Relaxed structures from a DFT study of interstitial H in amorphous In-Ga-Zn oxide (In:Ga:Zn = 5:1:6)

They can include metastable forms and reference structures, such as a clean host or a free molecule. Learned potentials proposed many of the starting structures, and made any amorphous part.

A periodic cell (Ga6HIn30O90Zn36, charge +1), relaxed in r2SCAN:
163
Lattice="12.6607 0 0 0 12.6607 0 0 0 12.6607" pbc="T T T"
O 10.118 3.89 0.133
Zn 0.456 7.097 0.057
O 7.498 0.534 0.197
Zn 2.538 2.262 0.186
O 2.191 11.916 0.244
O 5.748 6.973 0.345
Zn 5.924 1.944 0.369
O 11.255 7.967 0.509
O 6.96 3.562 0.587
O 2.745 4.236 0.626
In 3.872 6.009 0.568
In 2.614 9.827 0.618
In 6.194 11.482 0.843
O 6.892 9.508 0.86
In 6.91 5.511 1.329
In 11.688 0.114 1.351
O 3.293 7.85 1.387
O 8.637 6.924 1.52
O 11.938 2.295 1.608
Zn 5.162 8.555 1.641
O 4.444 10.46 1.591
O 11.709 10.547 1.597
Zn 9.677 10.659 1.673
Ga 10.365 3.262 1.855
O 0.65 6.692 1.967
Zn 8.139 0.917 2.09
O 2.327 1.813 2.065
Zn 2.415 12.509 2.152
O 5.208 2.301 2.272
O 4.892 5.073 2.271
O 9.857 12.563 2.327
H 5.853 3.015 2.409
Zn 7.707 8.447 2.354
Zn 11.68 7.808 2.483
Zn 0.177 4.985 2.56
O 2.024 9.988 2.601
O 8.927 2.545 2.687
In 3.368 3.602 2.723
O 6.536 12.534 2.708
O 0.468 12.537 2.837
O 10.945 4.671 2.943
Zn 9.509 6.029 3.088
In 2.161 7.82 3.198
O 6 7.763 3.216
O 8.636 9.947 3.166
O 7.664 5.281 3.308
In 0.557 1.968 3.385
In 0.213 10.473 3.436
O 1.401 3.938 3.601
Zn 4.048 10.441 3.574
Zn 4.928 6.23 3.847
O 3.522 12.334 3.821
In 5.17 1.01 4.024
O 2.973 6 4.021
O 10.447 7.455 4.038
O 0.252 8.369 4.008
Zn 7.398 11.278 4.029
Zn 8.168 3.58 4.094
In 10.372 0.132 4.446
O 11.333 1.992 4.487
O 11.087 10.77 4.537
O 3.625 8.745 4.559
O 3.962 2.72 4.718
O 5.781 10.526 4.744
O 8.374 0.126 4.815
O 6.864 2.55 5.023
Zn 10.906 3.852 4.954
Zn 5.827 8.608 4.999
In 9.542 9.23 5.027
Zn 7.744 6.203 5.092
Ga 1.747 5.251 5.17
O 1.1 1.187 5.257
O 9.172 4.819 5.409
O 12.498 5.053 5.445
O 7.788 8.066 5.399
Zn 2.345 12.333 5.397
O 1.272 10.661 5.471
Zn 5.38 3.688 5.636
O 5.796 5.615 5.628
In 12.009 7.12 5.627
O 5.808 0.411 6.094
Ga 7.541 1.159 6.059
Zn 2.372 2.308 6.166
O 1.448 7.057 6.216
In 2.482 9.032 6.263
Zn 12.171 1.452 6.506
In 12.108 10.74 6.487
Zn 5.415 11.19 6.527
O 2.215 4.18 6.599
O 11.187 8.829 6.563
O 8.624 10.47 6.555
O 11.007 12.522 6.591
O 3.075 0.666 7.02
O 10.907 3.124 7.005
O 5.493 8.236 7.028
Ga 5.398 6.433 7.249
O 3.632 10.632 7.155
Zn 9.67 4.945 7.278
Zn 7.448 9.064 7.293
Zn 4.838 1.323 7.54
O 5.321 3.26 7.597
In 0.028 4.154 7.591
O 8.38 1.131 7.68
O 11.215 6.068 7.666
O 0.747 2.197 7.879
In 9.271 11.868 7.945
Zn 3.461 4.159 8.126
O 3.835 6.052 8.146
Zn 1.863 6.719 8.157
O 8.599 7.783 8.159
O 6.192 10.552 8.265
O 0.507 11.041 8.337
O 2.533 8.504 8.368
O 8.55 4.015 8.547
In 10.645 8.126 8.531
In 2.582 11.929 8.522
Ga 6.731 3.855 8.72
O 6.354 5.719 8.747
In 9.953 2.35 8.786
In 4.502 9.31 8.804
O 1.125 5.205 9.074
O 10.379 10.199 9.13
O 10.676 0.267 9.335
O 4.816 0.574 9.314
O 12.589 7.881 9.397
Ga 11.744 11.454 9.5
Zn 1.522 2.066 9.599
O 3.153 3.27 9.781
O 11.445 3.681 9.765
In 7.881 6.831 9.805
In 6.267 11.906 9.859
In 11.911 5.823 9.955
Zn 4.665 6.425 9.964
In 1.306 9.308 10.012
O 8.282 11.748 9.989
O 5.641 8.088 10.129
O 3.127 10.484 10.076
O 2.019 0.316 10.238
O 6.459 3.102 10.349
O 10.148 6.817 10.296
Zn 4.701 2.262 10.421
Zn 9.087 10.047 10.71
O 9.372 2.117 10.836
O 12.575 10.797 10.996
In 1.965 4.566 11.118
O 3.335 6.109 11.217
O 8.266 8.441 11.223
Zn 3.606 12.292 11.44
In 9.342 0.183 11.517
O 1.069 2.62 11.517
In 8.204 3.635 11.609
O 7.989 5.696 11.586
O 5.343 11.365 11.608
Zn 0.758 12.5 11.632
In 11.632 2.873 11.734
O 0.167 5.451 11.805
Zn 6.419 8.501 11.887
O 11.605 0.663 12.014
O 1.232 8.789 12.113
O 4.235 1.489 12.166
In 9.547 7.064 12.309
O 9.769 10.941 12.35
Zn 11.846 9.755 12.493

A periodic cell (Ga6HIn30O90Zn36, charge +1), relaxed in HSE06:
163
Lattice="12.6607 0 0 0 12.6607 0 0 0 12.6607" pbc="T T T"
Zn 0.467 7.159 0.032
O 10.136 3.799 0.128
O 7.509 0.508 0.208
Zn 2.529 2.295 0.208
O 2.203 11.91 0.239
Zn 5.924 1.944 0.384
O 5.758 6.927 0.362
O 11.246 8.008 0.476
O 6.966 3.57 0.59
In 3.87 5.989 0.6
In 2.627 9.826 0.618
O 2.702 4.254 0.694
O 6.873 9.49 0.845
In 6.188 11.461 0.846
In 11.692 0.13 1.379
In 6.904 5.493 1.367
O 3.307 7.832 1.406
O 8.644 6.906 1.508
O 11.958 2.272 1.647
Zn 5.163 8.536 1.65
O 4.444 10.445 1.595
O 11.699 10.574 1.601
Zn 9.68 10.681 1.709
Ga 10.387 3.239 1.863
O 0.638 6.714 1.944
Zn 8.138 0.915 2.095
O 2.327 1.81 2.084
Zn 2.412 12.505 2.153
O 5.216 2.292 2.284
O 4.887 5.049 2.299
Zn 7.707 8.434 2.338
O 9.864 12.573 2.343
H 5.833 3.021 2.424
Zn 0.221 4.978 2.497
Zn 11.683 7.819 2.456
O 2.005 9.985 2.578
O 8.937 2.545 2.688
In 3.361 3.587 2.747
O 6.523 12.53 2.704
O 0.473 12.533 2.846
O 10.976 4.668 2.912
Zn 9.532 6.015 3.085
In 2.153 7.832 3.186
O 6.003 7.752 3.23
O 8.626 9.936 3.171
O 7.681 5.281 3.311
In 0.567 1.96 3.406
In 0.212 10.479 3.43
O 1.393 3.935 3.609
Zn 4.055 10.441 3.577
O 3.526 12.331 3.829
Zn 4.898 6.234 3.859
In 5.158 1.008 4.027
O 2.941 6.019 4.018
O 10.456 7.466 4.02
O 0.253 8.383 3.985
Zn 7.392 11.282 4.025
Zn 8.18 3.576 4.096
In 10.368 0.13 4.463
O 11.336 1.98 4.502
O 11.085 10.773 4.532
O 3.605 8.75 4.551
O 3.976 2.719 4.716
O 8.377 0.118 4.824
O 5.785 10.524 4.753
Zn 10.934 3.859 4.932
O 6.885 2.561 5.047
Zn 5.857 8.613 5.003
In 9.543 9.228 5.026
Zn 7.732 6.195 5.09
Ga 1.739 5.255 5.171
O 1.101 1.183 5.267
O 9.202 4.826 5.386
O 7.813 8.058 5.405
Zn 2.347 12.332 5.405
O 12.495 5.074 5.455
O 1.258 10.658 5.469
O 5.785 5.625 5.642
In 12.023 7.14 5.585
Zn 5.389 3.684 5.654
O 5.801 0.426 6.09
Ga 7.539 1.155 6.06
Zn 2.345 2.307 6.2
O 1.434 7.075 6.206
In 2.478 9.04 6.249
Zn 12.162 1.451 6.516
O 11.199 8.819 6.546
In 12.103 10.732 6.475
Zn 5.404 11.201 6.526
O 2.219 4.189 6.592
O 8.647 10.458 6.572
O 11.012 12.507 6.593
O 3.068 0.67 7.046
O 10.907 3.119 7.024
O 5.514 8.245 7.027
O 3.611 10.649 7.128
Zn 9.687 4.919 7.256
Ga 5.398 6.449 7.263
Zn 7.468 9.049 7.301
Zn 4.836 1.328 7.555
O 5.316 3.277 7.614
In 0.018 4.167 7.585
O 8.396 1.117 7.668
O 11.222 6.042 7.695
O 0.743 2.224 7.875
In 9.275 11.866 7.946
Zn 3.44 4.195 8.141
O 3.837 6.078 8.159
Zn 1.817 6.752 8.157
O 8.637 7.782 8.168
O 2.538 8.523 8.34
O 6.17 10.568 8.269
O 0.486 11.048 8.322
O 8.539 4.015 8.524
In 10.684 8.119 8.515
In 2.545 11.92 8.51
Ga 6.723 3.882 8.729
O 6.374 5.75 8.75
In 9.929 2.352 8.788
In 4.487 9.331 8.784
O 1.118 5.2 9.064
O 10.377 10.177 9.129
O 10.666 0.243 9.341
O 4.86 0.615 9.336
O 12.633 7.872 9.351
Ga 11.734 11.43 9.493
Zn 1.532 2.078 9.598
O 3.139 3.284 9.785
O 11.417 3.671 9.785
In 7.971 6.77 9.781
In 6.25 11.899 9.866
In 11.91 5.809 9.951
Zn 4.653 6.454 9.975
In 1.325 9.302 10.01
O 3.117 10.511 10.029
O 8.263 11.732 9.987
O 5.549 8.138 10.147
O 1.997 0.318 10.224
O 10.198 6.862 10.309
Zn 4.707 2.301 10.426
O 6.462 3.149 10.363
Zn 9.044 10.02 10.674
O 9.335 2.082 10.819
O 12.566 10.765 10.988
In 1.949 4.575 11.124
O 8.243 8.403 11.195
O 3.387 6.02 11.254
Zn 3.603 12.345 11.436
In 9.328 0.156 11.505
O 1.057 2.645 11.524
O 8.071 5.665 11.548
In 8.213 3.612 11.625
O 5.331 11.415 11.622
Zn 0.763 12.454 11.628
In 11.623 2.819 11.707
O 0.187 5.505 11.783
Zn 6.407 8.446 11.876
O 11.603 0.636 12.037
O 1.37 8.757 12.054
O 4.228 1.537 12.172
In 9.542 7.082 12.304
O 9.763 10.906 12.332
Zn 11.666 9.836 12.463

A periodic cell (Ga6HIn30O90Zn36, charge +1), relaxed in r2SCAN:
163
Lattice="12.6607 0 0 0 12.6607 0 0 0 12.6607" pbc="T T T"
O 7.729 0.28 0.064
O 10.082 3.861 0.13
Zn 0.45 7.07 0.161
Zn 2.446 2.248 0.254
O 5.696 7.037 0.286
O 2.174 11.926 0.297
O 11.25 7.947 0.514
Zn 5.535 2.351 0.632
O 6.915 3.647 0.614
O 2.881 4.197 0.558
In 3.822 6.08 0.559
In 2.586 9.841 0.677
O 6.898 9.512 0.826
In 6.224 11.497 0.783
In 6.86 5.632 1.31
In 11.682 0.089 1.37
O 3.264 7.883 1.449
O 8.625 6.912 1.549
O 11.876 2.249 1.608
Zn 5.152 8.605 1.63
O 4.447 10.496 1.595
O 11.745 10.533 1.605
Zn 9.685 10.614 1.624
Zn 8.185 0.824 1.866
Ga 10.305 3.233 1.869
O 2.367 1.812 2.123
O 0.624 6.646 2.074
Zn 2.393 12.505 2.227
O 4.826 5.206 2.252
Zn 7.705 8.452 2.343
O 9.858 12.488 2.331
O 5.387 2.474 2.539
Zn 11.658 7.824 2.478
O 8.832 2.449 2.567
O 6.543 12.546 2.629
In 3.452 3.624 2.748
O 2.047 10.049 2.67
O 0.448 12.568 2.884
O 10.828 4.604 2.987
Zn 0.06 5.062 2.983
O 8.619 9.958 3.137
Zn 7.204 3.278 3.165
Zn 9.433 5.959 3.215
O 5.985 7.79 3.19
O 7.567 5.187 3.277
In 2.139 7.822 3.252
In 0.498 2.016 3.366
In 0.199 10.492 3.462
Zn 4.018 10.465 3.594
O 1.489 3.887 3.653
Zn 4.892 6.287 3.869
Zn 7.359 11.286 3.939
O 3.486 12.362 3.921
In 5.164 0.998 3.997
O 10.413 7.506 3.966
O 0.243 8.411 4.029
O 2.96 6.032 4.135
In 10.288 0.104 4.421
O 11.225 1.989 4.454
O 11.052 10.754 4.549
O 3.624 8.757 4.604
O 5.766 10.555 4.739
O 4.023 2.793 4.768
O 8.324 0.005 4.93
O 6.957 2.624 5.024
Zn 10.598 3.806 5.022
Zn 5.828 8.634 4.984
In 9.508 9.217 4.99
O 12.476 5.174 5.15
Zn 7.662 6.086 5.071
O 1.036 1.258 5.3
Ga 1.718 5.331 5.281
O 7.758 8.012 5.339
O 9.332 5.194 5.5
O 1.236 10.694 5.494
Zn 2.298 12.366 5.501
O 5.75 5.64 5.643
In 11.951 7.131 5.577
Zn 5.497 3.691 5.687
Zn 2.468 2.427 5.784
Ga 7.525 1.212 6.037
O 5.751 0.486 6.099
O 1.393 7.084 6.28
In 2.455 9.069 6.287
Zn 12.039 1.448 6.38
In 12.063 10.718 6.495
Zn 5.451 11.23 6.526
O 11.169 8.793 6.578
O 10.948 12.49 6.593
O 1.99 4.106 6.673
O 8.651 10.318 6.656
O 10.985 3.031 6.972
O 2.883 0.842 7.139
O 5.547 8.236 7.059
O 3.602 10.74 7.114
Zn 7.523 8.841 7.226
Ga 5.328 6.436 7.262
Zn 9.449 5.464 7.388
Zn 4.742 1.368 7.541
H 1.454 1.626 7.644
O 5.265 3.296 7.631
O 8.371 1.148 7.673
In 12.62 4.108 7.698
O 11.332 6 7.73
In 9.234 11.852 7.926
O 8.704 7.421 8.046
O 0.66 1.993 8.109
O 3.755 6.053 8.125
Zn 3.335 4.175 8.167
Zn 1.724 6.792 8.235
O 6.163 10.616 8.265
O 0.509 11.051 8.317
O 2.585 8.536 8.364
O 8.511 4.108 8.479
In 10.73 8.089 8.553
In 2.584 11.92 8.575
In 9.866 2.437 8.725
Ga 6.696 3.883 8.729
O 6.278 5.734 8.782
In 4.535 9.353 8.788
O 1.156 5.146 9.122
O 10.406 10.114 9.132
O 4.793 0.607 9.316
O 10.648 0.192 9.366
O 0.063 7.82 9.361
Ga 11.751 11.401 9.487
O 11.467 3.66 9.725
Zn 1.569 2.058 9.827
O 3.154 3.269 9.845
In 7.841 6.798 9.826
Zn 4.593 6.473 9.948
O 8.28 11.677 9.94
In 6.274 11.963 9.857
In 11.938 5.805 10.014
O 5.647 8.097 10.099
In 1.37 9.274 10.083
O 3.147 10.473 10.099
O 2.042 0.279 10.322
O 10.208 6.866 10.325
O 6.476 3.097 10.352
Zn 4.725 2.257 10.464
Zn 9.093 9.995 10.681
O 9.399 2.123 10.793
O 12.608 10.744 10.975
In 1.976 4.585 11.182
O 3.26 6.213 11.213
O 8.244 8.4 11.183
In 9.442 0.111 11.408
Zn 3.603 12.294 11.512
O 1.01 2.648 11.611
O 8.019 5.664 11.584
O 5.324 11.389 11.584
In 11.559 2.828 11.722
In 8.179 3.577 11.651
Zn 0.741 12.422 11.671
Zn 6.396 8.553 11.849
O 0.173 5.456 11.853
O 11.606 0.617 12.015
O 4.198 1.538 12.226
O 1.242 8.757 12.169
In 9.54 7.044 12.331
O 9.897 10.804 12.29
Zn 11.772 9.749 12.471

A periodic cell (Ga6HIn30O90Zn36, charge +1), relaxed in HSE06:
163
Lattice="12.6607 0 0 0 12.6607 0 0 0 12.6607" pbc="T T T"
O 7.769 0.209 0.06
O 10.099 3.719 0.127
Zn 0.48 7.106 0.139
Zn 2.416 2.284 0.311
O 5.725 6.967 0.307
O 2.181 11.917 0.295
O 11.254 7.958 0.476
O 6.903 3.663 0.6
O 2.836 4.215 0.639
In 3.841 6.05 0.593
Zn 5.508 2.392 0.715
In 2.614 9.836 0.67
O 6.889 9.472 0.785
In 6.232 11.453 0.769
In 11.675 0.095 1.387
In 6.864 5.598 1.371
O 8.627 6.897 1.537
O 3.279 7.859 1.45
Zn 5.164 8.569 1.62
O 4.459 10.458 1.59
O 11.726 10.547 1.59
Zn 9.672 10.637 1.617
O 11.906 2.209 1.67
Zn 8.17 0.808 1.854
Ga 10.329 3.18 1.882
O 0.62 6.648 2.048
O 2.402 1.799 2.171
Zn 2.375 12.484 2.227
O 4.824 5.183 2.295
Zn 7.703 8.44 2.327
O 9.857 12.493 2.342
Zn 11.661 7.824 2.431
O 8.829 2.428 2.557
O 5.438 2.483 2.623
O 2.031 10.037 2.639
O 6.509 12.533 2.597
In 3.436 3.634 2.804
O 10.841 4.586 2.949
Zn 0.08 5.042 2.936
O 0.447 12.55 2.879
O 8.59 9.967 3.121
Zn 9.463 5.946 3.225
In 2.134 7.813 3.224
O 5.985 7.784 3.202
Zn 7.266 3.261 3.287
O 7.596 5.181 3.293
In 0.519 1.972 3.412
In 0.187 10.492 3.443
Zn 4.015 10.438 3.579
O 1.468 3.855 3.676
Zn 4.856 6.303 3.893
O 10.414 7.541 3.922
Zn 7.339 11.309 3.932
O 3.467 12.329 3.925
In 5.096 0.967 3.974
O 0.246 8.418 3.974
O 2.919 6.019 4.121
In 10.265 0.11 4.429
O 11.238 1.967 4.483
O 11.028 10.762 4.531
O 3.604 8.738 4.588
O 5.756 10.565 4.741
O 4.018 2.794 4.792
O 8.298 0.045 4.914
Zn 10.659 3.825 5.011
Zn 5.864 8.652 4.984
In 9.503 9.231 4.958
O 12.456 5.219 5.089
Zn 7.656 6.065 5.08
O 7.091 2.785 5.183
O 1.054 1.206 5.334
Ga 1.683 5.331 5.282
O 7.788 8.005 5.315
O 9.38 5.227 5.454
In 11.968 7.173 5.492
O 1.166 10.664 5.456
Zn 2.336 12.297 5.566
Zn 5.488 3.699 5.715
O 5.739 5.672 5.665
Zn 2.462 2.414 5.822
Ga 7.522 1.25 6.043
O 5.733 0.561 6.057
In 2.419 9.089 6.238
O 1.373 7.094 6.253
Zn 12.038 1.43 6.398
O 11.178 8.78 6.546
In 12.03 10.72 6.474
Zn 5.379 11.29 6.494
O 10.923 12.478 6.592
O 1.953 4.113 6.677
O 8.652 10.309 6.662
O 3.461 10.884 6.944
O 10.993 3.033 6.991
O 5.599 8.266 7.072
O 2.881 0.914 7.216
Zn 7.59 8.77 7.195
Zn 9.518 5.447 7.332
Ga 5.339 6.471 7.289
Zn 4.751 1.404 7.578
O 8.382 1.144 7.671
H 1.455 1.647 7.686
O 5.254 3.349 7.662
In 12.625 4.078 7.757
O 11.374 5.96 7.775
In 9.216 11.849 7.928
O 8.781 7.379 8.013
O 0.653 1.994 8.148
O 3.769 6.086 8.144
Zn 3.293 4.223 8.197
Zn 1.709 6.82 8.207
O 2.598 8.581 8.282
O 6.004 10.728 8.254
O 0.472 11.062 8.289
O 8.507 4.167 8.479
In 10.793 8.066 8.52
In 2.523 11.931 8.556
In 9.82 2.472 8.709
Ga 6.683 3.936 8.738
O 6.308 5.797 8.81
In 4.513 9.371 8.776
O 1.177 5.147 9.13
O 10.399 10.053 9.125
O 0.117 7.82 9.332
O 10.621 0.12 9.386
O 4.857 0.71 9.364
Ga 11.727 11.34 9.479
O 11.448 3.655 9.737
In 8.039 6.643 9.783
Zn 1.609 2.066 9.855
O 3.15 3.302 9.876
O 8.234 11.63 9.914
In 6.239 11.982 9.877
In 11.963 5.799 10.016
Zn 4.597 6.495 9.977
O 3.119 10.5 10.015
In 1.396 9.274 10.071
O 5.48 8.181 10.154
O 2.039 0.278 10.326
O 10.271 6.9 10.327
O 6.497 3.167 10.363
Zn 4.75 2.332 10.504
Zn 9.047 9.944 10.643
O 9.367 2.08 10.747
O 12.61 10.708 10.959
O 8.219 8.317 11.107
In 1.971 4.587 11.216
O 3.304 6.142 11.26
In 9.432 0.065 11.366
Zn 3.599 12.403 11.539
O 0.997 2.659 11.631
O 8.155 5.603 11.56
O 5.287 11.467 11.606
In 11.549 2.759 11.676
In 8.192 3.53 11.678
Zn 0.743 12.379 11.662
O 0.193 5.492 11.84
Zn 6.398 8.461 11.822
O 11.602 0.585 12.03
O 1.34 8.746 12.129
O 4.185 1.62 12.263
In 9.537 7.066 12.33
O 9.866 10.759 12.253
Zn 11.706 9.775 12.448

A periodic cell (Ga6HIn30O90Zn36, charge -1), relaxed in r2SCAN:
163
Lattice="12.6607 0 0 0 12.6607 0 0 0 12.6607" pbc="T T T"
O 10.552 1.49 0.008
Zn 2.471 2.189 0.117
O 9.986 4.327 0.105
Zn 0.475 6.955 0.129
O 7.357 0.568 0.17
O 2.49 11.75 0.25
O 5.669 7.079 0.362
O 2.828 4.148 0.511
O 11.277 7.796 0.508
Zn 5.861 2.003 0.564
O 6.924 3.656 0.634
In 3.802 6.007 0.569
In 2.697 9.722 0.686
O 7.07 9.553 0.919
In 6.211 11.462 0.872
In 11.494 12.554 1.053
In 6.838 5.623 1.342
O 12.14 3.018 1.521
O 3.247 7.807 1.504
O 8.621 6.88 1.605
O 11.647 10.365 1.592
Zn 5.19 8.503 1.711
O 4.543 10.344 1.67
Zn 9.608 10.562 1.683
Ga 10.262 3.395 1.763
Zn 8.243 0.793 1.954
O 2.328 1.706 1.997
O 0.638 6.545 2.034
Zn 2.334 12.401 2.162
Zn 0.085 4.748 2.327
O 4.773 5.131 2.264
Zn 7.739 8.412 2.43
O 9.865 12.436 2.385
O 5.41 2.341 2.454
O 8.882 2.495 2.51
Zn 11.65 7.681 2.499
In 3.514 3.411 2.639
O 2.014 10.124 2.613
O 6.598 12.476 2.72
O 0.274 12.559 2.682
O 10.799 4.683 3.034
Zn 7.204 3.245 3.106
In 0.494 1.947 3.267
O 7.493 5.16 3.315
Zn 9.392 5.96 3.321
O 6.003 7.703 3.266
In 2.115 7.809 3.296
O 8.643 9.905 3.25
In 0.151 10.492 3.417
O 1.507 3.86 3.485
Zn 4.065 10.453 3.626
O 3.518 12.327 3.838
Zn 4.848 6.2 3.882
In 5.193 0.972 4.038
O 0.226 8.399 3.958
O 10.439 7.496 4.055
Zn 7.427 11.268 4.056
O 2.927 6.103 4.221
In 10.406 0.134 4.427
O 11.282 2.02 4.369
O 3.607 8.789 4.597
O 11.093 10.771 4.598
O 3.932 2.674 4.761
O 5.805 10.525 4.795
O 8.427 0.048 4.904
O 6.882 2.541 4.952
Zn 10.648 3.837 4.977
Ga 1.718 4.992 4.98
Zn 5.818 8.605 5.02
Zn 7.605 6.09 5.097
In 9.545 9.205 5.09
O 1.054 1.198 5.193
O 12.543 5.071 5.412
O 7.755 8.021 5.417
Zn 2.319 12.362 5.386
O 9.301 5.212 5.476
O 1.258 10.702 5.495
Zn 5.403 3.63 5.621
O 5.709 5.592 5.649
In 12.006 7.119 5.621
Ga 7.583 1.208 6.019
O 5.844 0.416 6.135
Zn 2.352 2.278 6.154
In 2.471 9.088 6.329
O 1.319 7.334 6.367
Zn 12.156 1.472 6.5
In 12.11 10.727 6.536
O 2.19 4.168 6.562
O 11.181 8.823 6.62
Zn 5.457 11.194 6.575
O 8.69 10.401 6.7
O 11.033 12.518 6.665
O 10.937 3.068 6.932
O 3.068 0.653 7.039
O 5.488 8.242 7.057
Ga 5.311 6.444 7.245
O 3.658 10.63 7.213
Zn 7.491 8.961 7.276
Zn 9.413 5.561 7.356
In 12.659 4.201 7.49
O 8.428 1.171 7.644
Zn 4.844 1.318 7.566
O 5.314 3.266 7.587
O 11.283 6.088 7.718
O 0.746 2.234 7.856
In 9.325 11.924 8.005
Zn 3.432 4.122 8.083
Zn 1.847 6.724 8.146
O 8.691 7.556 8.074
O 3.787 6.021 8.173
O 6.222 10.524 8.296
O 8.465 4.193 8.38
O 0.516 11.015 8.407
O 2.612 8.477 8.496
In 2.571 11.914 8.541
In 10.695 8.162 8.616
In 9.857 2.572 8.708
Ga 6.681 3.968 8.709
O 6.313 5.832 8.736
In 4.546 9.313 8.87
O 1.105 5.187 9.051
O 10.418 10.198 9.229
O 4.885 0.595 9.365
O 10.731 0.289 9.543
O 12.589 7.882 9.54
Zn 1.433 2.037 9.596
Ga 11.774 11.457 9.606
O 3.128 3.224 9.733
O 11.33 3.694 9.864
In 11.897 5.794 9.931
In 7.825 6.969 9.857
In 6.322 11.896 9.868
Zn 4.698 6.415 9.989
O 8.323 11.757 10.008
In 1.372 9.263 10.072
O 3.162 10.505 10.127
O 2.053 0.315 10.247
O 5.724 8.091 10.185
O 10.12 6.761 10.321
O 6.24 3.443 10.383
O 8.805 2.209 10.478
Zn 4.698 2.299 10.465
Zn 9.2 10.153 10.897
In 2.014 4.541 11.05
O 12.627 10.743 11.087
O 3.303 6.168 11.207
O 8.378 8.5 11.272
Zn 3.766 12.261 11.426
In 9.19 0.444 11.464
O 1.043 2.639 11.462
In 8.079 3.742 11.595
O 7.818 5.802 11.598
O 5.445 11.213 11.601
Zn 1.035 12.274 11.72
O 0.163 5.346 11.797
In 11.694 3.181 11.918
Zn 6.526 8.59 11.95
O 4.256 1.47 12.187
O 1.266 8.686 12.184
In 9.59 6.778 12.38
O 9.848 11.231 12.423
Zn 12.022 9.535 12.553
H 0.202 0.574 12.657

A periodic cell (Ga6HIn30O90Zn36, charge -1), relaxed in HSE06:
163
Lattice="12.6607 0 0 0 12.6607 0 0 0 12.6607" pbc="T T T"
H 0.27 0.564 0.04
Zn 2.47 2.21 0.127
O 9.993 4.239 0.106
Zn 0.457 6.97 0.124
O 7.366 0.543 0.179
O 2.509 11.74 0.248
O 5.67 7.028 0.371
O 2.81 4.159 0.536
O 11.259 7.829 0.508
Zn 5.876 2.005 0.573
O 6.919 3.676 0.611
In 3.801 5.991 0.586
In 2.694 9.722 0.697
O 7.006 9.514 0.918
In 6.207 11.44 0.87
In 11.536 12.571 1.075
In 6.836 5.605 1.368
O 12.128 2.975 1.545
O 3.243 7.797 1.498
O 8.613 6.872 1.588
O 11.68 10.411 1.579
Zn 5.185 8.487 1.711
O 4.533 10.335 1.669
Zn 9.644 10.584 1.687
Ga 10.265 3.391 1.78
Zn 8.252 0.774 1.954
O 2.332 1.716 2.009
O 0.622 6.538 2.022
Zn 2.345 12.414 2.154
Zn 0.095 4.728 2.313
O 4.758 5.116 2.286
Zn 7.733 8.406 2.428
O 9.897 12.451 2.388
O 5.424 2.337 2.466
O 8.877 2.486 2.497
Zn 11.654 7.664 2.494
O 2.004 10.101 2.609
In 3.519 3.395 2.651
O 6.586 12.462 2.71
O 0.3 12.562 2.703
O 10.807 4.676 3.038
Zn 7.223 3.238 3.141
O 8.652 9.903 3.232
In 0.495 1.944 3.287
O 7.505 5.16 3.316
Zn 9.402 5.952 3.331
O 5.993 7.695 3.275
In 2.113 7.822 3.286
In 0.159 10.497 3.416
O 1.505 3.852 3.492
Zn 4.072 10.452 3.626
O 3.523 12.327 3.84
Zn 4.815 6.204 3.892
O 0.228 8.403 3.938
In 5.188 0.971 4.035
Zn 7.426 11.266 4.045
O 10.446 7.498 4.054
O 2.892 6.126 4.23
In 10.405 0.126 4.436
O 11.282 2.004 4.389
O 3.592 8.794 4.598
O 11.097 10.766 4.585
O 3.941 2.669 4.754
O 5.811 10.524 4.799
O 8.426 0.053 4.889
O 6.892 2.553 4.977
Zn 10.64 3.829 4.988
Ga 1.713 4.985 4.979
Zn 5.83 8.608 5.022
Zn 7.586 6.087 5.102
In 9.55 9.207 5.079
O 1.055 1.202 5.2
O 12.55 5.1 5.429
O 7.775 8.025 5.404
Zn 2.315 12.365 5.385
O 9.287 5.21 5.471
O 1.25 10.702 5.492
Zn 5.4 3.624 5.642
In 12.025 7.144 5.597
O 5.69 5.601 5.657
Ga 7.582 1.2 6.015
O 5.838 0.427 6.125
Zn 2.345 2.273 6.166
In 2.472 9.098 6.327
O 1.294 7.388 6.389
Zn 12.149 1.472 6.515
In 12.107 10.717 6.521
O 2.192 4.163 6.553
O 11.179 8.819 6.607
Zn 5.447 11.202 6.572
O 11.04 12.501 6.645
O 8.707 10.403 6.7
O 10.935 3.079 6.952
O 3.062 0.651 7.056
O 5.511 8.246 7.056
O 3.643 10.639 7.201
Zn 9.426 5.544 7.35
Ga 5.293 6.455 7.251
Zn 7.519 8.948 7.263
In 12.657 4.208 7.486
O 8.444 1.163 7.625
Zn 4.841 1.32 7.576
O 5.297 3.277 7.602
O 11.28 6.076 7.742
O 0.738 2.253 7.861
In 9.333 11.928 7.997
Zn 3.398 4.163 8.104
O 8.707 7.551 8.085
O 3.768 6.053 8.176
Zn 1.764 6.78 8.186
O 6.199 10.545 8.302
O 8.45 4.188 8.371
O 0.507 11.015 8.385
O 2.633 8.498 8.498
In 2.548 11.903 8.534
In 10.731 8.141 8.606
In 9.832 2.584 8.713
Ga 6.667 3.982 8.713
O 6.304 5.84 8.728
In 4.546 9.331 8.858
O 1.088 5.174 9.049
O 10.426 10.155 9.234
O 4.928 0.628 9.378
O 10.722 0.246 9.503
O 0.002 7.859 9.476
Zn 1.447 2.052 9.598
Ga 11.768 11.426 9.588
O 3.123 3.252 9.754
In 7.817 6.964 9.835
O 11.296 3.691 9.883
In 11.884 5.769 9.941
In 6.321 11.901 9.87
Zn 4.655 6.439 9.982
O 8.315 11.754 9.992
In 1.389 9.264 10.076
O 3.159 10.517 10.108
O 2.062 0.321 10.229
O 5.698 8.095 10.175
O 10.178 6.832 10.337
O 6.263 3.45 10.386
O 8.817 2.191 10.492
Zn 4.705 2.327 10.47
Zn 9.186 10.143 10.872
In 1.996 4.548 11.068
O 12.638 10.745 11.067
O 3.3 6.148 11.235
O 8.346 8.491 11.258
Zn 3.775 12.295 11.427
In 9.187 0.413 11.461
O 1.029 2.651 11.468
O 7.886 5.796 11.546
In 8.1 3.739 11.597
O 5.447 11.245 11.602
Zn 1.058 12.261 11.704
O 0.164 5.364 11.79
In 11.674 3.136 11.911
Zn 6.498 8.546 11.945
O 4.258 1.499 12.193
O 1.273 8.703 12.181
In 9.553 6.883 12.356
O 9.817 11.189 12.415
Zn 12.027 9.56 12.549
O 10.606 1.407 12.607
